Relaxed structures from a DFT study of CH3CHCH adsorbed on Al/Ir-terminated IrAl(110)

They can include metastable forms and reference structures, such as a clean host or a free molecule. Learned potentials proposed many of the starting structures, and made any amorphous part.

A slab (Al32C3H5Ir32), relaxed in rev-vdW-DF2 with the first 32 atoms held:
72
Lattice="10.4141 0 0 -3.4714 9.8185 0 0 0 25" pbc="T T F"
Ir 0.868 1.227 6
Al 3.471 1.227 6
Ir 6.075 1.227 6
Al 8.678 1.227 6
Al 0 3.682 6
Ir 2.603 3.682 6
Al 5.207 3.682 6
Ir 7.81 3.682 6
Ir -0.868 6.136 6
Al 1.736 6.136 6
Ir 4.339 6.136 6
Al 6.943 6.136 6
Al -1.736 8.591 6
Ir 0.868 8.591 6
Al 3.471 8.591 6
Ir 6.075 8.591 6
Al 0 0 8.126
Ir 2.603 0 8.126
Al 5.207 0 8.126
Ir 7.81 0 8.126
Ir -0.868 2.455 8.126
Al 1.736 2.455 8.126
Ir 4.339 2.455 8.126
Al 6.943 2.455 8.126
Al -1.736 4.909 8.126
Ir 0.868 4.909 8.126
Al 3.471 4.909 8.126
Ir 6.075 4.909 8.126
Ir -2.603 7.364 8.126
Al 0 7.364 8.126
Ir 2.603 7.364 8.126
Al 5.207 7.364 8.126
Ir 0.878 1.2 10.206
Ir 6.042 1.249 10.216
Ir 2.634 3.672 10.22
Ir 7.801 3.687 10.2
Ir -0.873 6.145 10.199
Ir 4.344 6.13 10.201
Ir 0.85 8.602 10.211
Ir 6.079 8.588 10.198
Al 3.457 1.224 10.29
Al 8.676 1.23 10.253
Al -0.004 3.688 10.279
Al 5.213 3.688 10.312
Al 1.736 6.139 10.255
Al 6.943 6.139 10.27
Al -1.742 8.582 10.282
Al 3.483 8.587 10.278
Ir 7.851 0.031 12.271
Ir 9.504 2.449 12.273
Ir 6.088 4.944 12.299
Ir 0.877 4.954 12.272
Ir 2.581 7.34 12.272
Ir 7.803 7.366 12.287
Ir 2.594 0.099 12.402
Ir 4.293 2.395 12.434
Al 1.63 2.522 12.417
Al 1.847 9.759 12.405
Al 6.923 2.473 12.501
Al -1.716 4.912 12.521
Al 3.479 4.909 12.511
Al -0.015 7.404 12.524
Al 5.185 7.39 12.52
Al 0.015 0.011 12.554
C 3.825 0.793 13.934
H 4.631 0.2 14.434
C 3.675 2.087 14.555
H 2.645 2.432 14.726
H 5.637 2.155 15.478
C 4.62 2.542 15.643
H 4.679 3.639 15.684
H 4.266 2.186 16.625

A slab (Al32C3H5Ir32), relaxed in rev-vdW-DF2 with the first 32 atoms held:
72
Lattice="10.4141 0 0 -3.4714 9.8185 0 0 0 25" pbc="T T F"
Ir 0.868 1.227 6
Al 3.471 1.227 6
Ir 6.075 1.227 6
Al 8.678 1.227 6
Al 0 3.682 6
Ir 2.603 3.682 6
Al 5.207 3.682 6
Ir 7.81 3.682 6
Ir -0.868 6.136 6
Al 1.736 6.136 6
Ir 4.339 6.136 6
Al 6.943 6.136 6
Al -1.736 8.591 6
Ir 0.868 8.591 6
Al 3.471 8.591 6
Ir 6.075 8.591 6
Al 0 0 8.126
Ir 2.603 0 8.126
Al 5.207 0 8.126
Ir 7.81 0 8.126
Ir -0.868 2.455 8.126
Al 1.736 2.455 8.126
Ir 4.339 2.455 8.126
Al 6.943 2.455 8.126
Al -1.736 4.909 8.126
Ir 0.868 4.909 8.126
Al 3.471 4.909 8.126
Ir 6.075 4.909 8.126
Ir -2.603 7.364 8.126
Al 0 7.364 8.126
Ir 2.603 7.364 8.126
Al 5.207 7.364 8.126
Ir 0.864 1.23 10.198
Ir 6.094 1.214 10.213
Ir 2.598 3.688 10.2
Ir 7.817 3.671 10.198
Ir -0.856 6.13 10.198
Ir 4.306 6.149 10.223
Al -1.732 8.588 10.247
Ir 0.904 8.567 10.216
Ir 6.066 8.618 10.208
Al 3.458 1.232 10.277
Al 8.685 1.234 10.288
Al 0.001 3.678 10.27
Al 5.206 3.68 10.25
Al 1.73 6.13 10.315
Al 6.948 6.13 10.278
Al 3.49 8.597 10.294
Ir -0.854 2.455 12.288
Ir 4.365 2.482 12.268
Ir 0.854 4.872 12.301
Ir 6.069 4.858 12.267
Ir -2.556 7.371 12.267
Ir -0.907 9.778 12.267
Al 5.089 0.061 12.386
Al 5.32 7.295 12.425
Ir 2.672 7.407 12.45
Ir 4.36 9.715 12.411
Al 1.764 2.424 12.52
Al 6.963 2.411 12.521
Al 3.462 4.9 12.515
Al 8.659 4.906 12.518
Al 0.025 7.34 12.498
Al 6.933 9.808 12.554
C 3.056 9.063 13.901
H 2.218 9.685 14.319
C 3.107 7.79 14.596
H 5.279 7.581 14.799
H 2.204 7.571 15.183
C 4.34 7.267 15.289
H 4.345 6.17 15.365
H 4.377 7.677 16.314

A slab (Al32C3H5Ir32), relaxed in rev-vdW-DF2 with the first 32 atoms held:
72
Lattice="10.4141 0 0 -3.4714 9.8185 0 0 0 25" pbc="T T F"
Ir 0.868 1.227 6
Al 3.471 1.227 6
Ir 6.075 1.227 6
Al 8.678 1.227 6
Al 0 3.682 6
Ir 2.603 3.682 6
Al 5.207 3.682 6
Ir 7.81 3.682 6
Ir -0.868 6.136 6
Al 1.736 6.136 6
Ir 4.339 6.136 6
Al 6.943 6.136 6
Al -1.736 8.591 6
Ir 0.868 8.591 6
Al 3.471 8.591 6
Ir 6.075 8.591 6
Al 0 0 8.126
Ir 2.603 0 8.126
Al 5.207 0 8.126
Ir 7.81 0 8.126
Ir -0.868 2.455 8.126
Al 1.736 2.455 8.126
Ir 4.339 2.455 8.126
Al 6.943 2.455 8.126
Al -1.736 4.909 8.126
Ir 0.868 4.909 8.126
Al 3.471 4.909 8.126
Ir 6.075 4.909 8.126
Ir -2.603 7.364 8.126
Al 0 7.364 8.126
Ir 2.603 7.364 8.126
Al 5.207 7.364 8.126
Ir 0.847 1.248 10.217
Ir 6.074 1.225 10.2
Ir 2.578 3.698 10.216
Ir 7.83 3.656 10.222
Ir -0.836 6.131 10.209
Ir 4.338 6.141 10.193
Ir 0.872 8.592 10.199
Ir 6.069 8.592 10.193
Al 3.471 1.226 10.28
Al 8.668 1.214 10.302
Al -0.003 3.687 10.287
Al 5.205 3.679 10.26
Al 6.948 6.133 10.277
Al 1.742 6.154 10.29
Al -1.734 8.59 10.254
Al 3.467 8.591 10.261
Ir 4.332 2.479 12.273
Ir 6.051 4.896 12.272
Ir -2.606 7.398 12.27
Ir 2.62 7.392 12.288
Ir -0.899 9.796 12.271
Ir 4.302 9.779 12.29
Ir 9.523 2.51 12.368
Ir 0.783 4.904 12.377
Al 3.463 4.937 12.449
Al 5.166 0.015 12.531
Al 1.776 2.403 12.494
Al 6.914 2.43 12.511
Al 8.614 4.979 12.463
Al 5.221 7.35 12.536
Al 0.007 7.37 12.536
Al 6.905 9.812 12.455
H -0.887 2.968 14.143
C 1.091 3.889 14.14
C 0.274 2.789 14.388
H 1.879 4.1 14.879
H 1.008 0.906 15.184
C 0.445 1.799 15.512
H 9.886 1.455 15.89
H 1.01 2.258 16.338

A slab (Al32C3H5Ir32), relaxed in rev-vdW-DF2 with the first 32 atoms held:
72
Lattice="10.4141 0 0 -3.4714 9.8185 0 0 0 25" pbc="T T F"
Ir 0.868 1.227 6
Al 3.471 1.227 6
Ir 6.075 1.227 6
Al 8.678 1.227 6
Al 0 3.682 6
Ir 2.603 3.682 6
Al 5.207 3.682 6
Ir 7.81 3.682 6
Ir -0.868 6.136 6
Al 1.736 6.136 6
Ir 4.339 6.136 6
Al 6.943 6.136 6
Al -1.736 8.591 6
Ir 0.868 8.591 6
Al 3.471 8.591 6
Ir 6.075 8.591 6
Al 0 0 8.126
Ir 2.603 0 8.126
Al 5.207 0 8.126
Ir 7.81 0 8.126
Ir -0.868 2.455 8.126
Al 1.736 2.455 8.126
Ir 4.339 2.455 8.126
Al 6.943 2.455 8.126
Al -1.736 4.909 8.126
Ir 0.868 4.909 8.126
Al 3.471 4.909 8.126
Ir 6.075 4.909 8.126
Ir -2.603 7.364 8.126
Al 0 7.364 8.126
Ir 2.603 7.364 8.126
Al 5.207 7.364 8.126
Ir 0.871 1.228 10.194
Ir 6.074 1.23 10.198
Ir 2.598 3.679 10.192
Ir 7.809 3.686 10.194
Ir -0.869 6.135 10.203
Ir 4.321 6.155 10.214
Ir 0.892 8.565 10.211
Ir 6.069 8.589 10.205
Al 3.474 1.218 10.273
Al 8.69 1.243 10.261
Al -0.004 3.681 10.267
Al 5.208 3.686 10.265
Al 1.729 6.137 10.303
Al 6.94 6.14 10.279
Al -1.732 8.589 10.271
Al 3.473 8.595 10.29
Ir 7.828 0.06 12.252
Ir -0.864 2.472 12.28
Ir 4.339 2.458 12.274
Ir 0.849 4.879 12.284
Ir 6.049 4.919 12.268
Ir 7.8 7.376 12.285
Ir -0.876 9.816 12.273
Al 3.451 4.886 12.412
Ir 2.587 7.438 12.38
Al 0.013 0.02 12.509
Al 5.187 0.027 12.495
Al 1.731 2.436 12.535
Al 6.946 2.491 12.529
Al 8.654 4.913 12.524
Al -0.007 7.362 12.519
Al 5.22 7.364 12.603
C 3.538 7.115 14.217
H 3.499 6.113 14.681
H 4.266 9.068 14.678
C 4.235 8.009 14.984
H 5.996 7.936 16.212
C 4.924 7.68 16.269
H 4.838 6.611 16.512
H 4.503 8.27 17.099

A slab (Al32C3H5Ir32), relaxed in rev-vdW-DF2 with the first 32 atoms held:
72
Lattice="10.4141 0 0 -3.4714 9.8185 0 0 0 25" pbc="T T F"
Ir 0.868 1.227 6
Al 3.471 1.227 6
Ir 6.075 1.227 6
Al 8.678 1.227 6
Al 0 3.682 6
Ir 2.603 3.682 6
Al 5.207 3.682 6
Ir 7.81 3.682 6
Ir -0.868 6.136 6
Al 1.736 6.136 6
Ir 4.339 6.136 6
Al 6.943 6.136 6
Al -1.736 8.591 6
Ir 0.868 8.591 6
Al 3.471 8.591 6
Ir 6.075 8.591 6
Al 0 0 8.126
Ir 2.603 0 8.126
Al 5.207 0 8.126
Ir 7.81 0 8.126
Ir -0.868 2.455 8.126
Al 1.736 2.455 8.126
Ir 4.339 2.455 8.126
Al 6.943 2.455 8.126
Al -1.736 4.909 8.126
Ir 0.868 4.909 8.126
Al 3.471 4.909 8.126
Ir 6.075 4.909 8.126
Ir -2.603 7.364 8.126
Al 0 7.364 8.126
Ir 2.603 7.364 8.126
Al 5.207 7.364 8.126
Ir 0.862 1.225 10.205
Ir 6.099 1.201 10.211
Ir 2.607 3.682 10.194
Ir 7.81 3.685 10.198
Ir -0.869 6.14 10.194
Ir 4.334 6.134 10.192
Ir 0.867 8.589 10.203
Ir 6.057 8.61 10.214
Al 3.475 1.225 10.271
Al 8.68 1.232 10.291
Al 0.012 3.698 10.26
Al 5.21 3.672 10.273
Al 1.732 6.136 10.267
Al 6.943 6.14 10.265
Al -1.738 8.595 10.279
Al 3.466 8.592 10.303
Ir 2.593 0.012 12.285
Ir -0.849 2.515 12.251
Ir 4.331 2.452 12.272
Ir 0.871 4.926 12.28
Ir 6.075 4.912 12.274
Ir 2.585 7.334 12.284
Ir 7.785 7.373 12.268
Ir 7.794 0.072 12.382
Al 5.187 7.34 12.411
Al 1.749 2.474 12.511
Al 6.924 2.481 12.495
Al -1.733 4.945 12.528
Al 3.466 4.89 12.535
Al -0.024 7.367 12.524
Al 1.729 9.816 12.519
Al 0.012 0.002 12.604
C 5.274 9.568 14.218
H 9.479 1.699 14.684
H 5.238 8.564 14.678
C 9.443 0.64 14.99
H 0.784 0.57 16.225
C 10.128 0.306 16.275
H 6.578 9.053 16.509
H 9.698 0.886 17.108
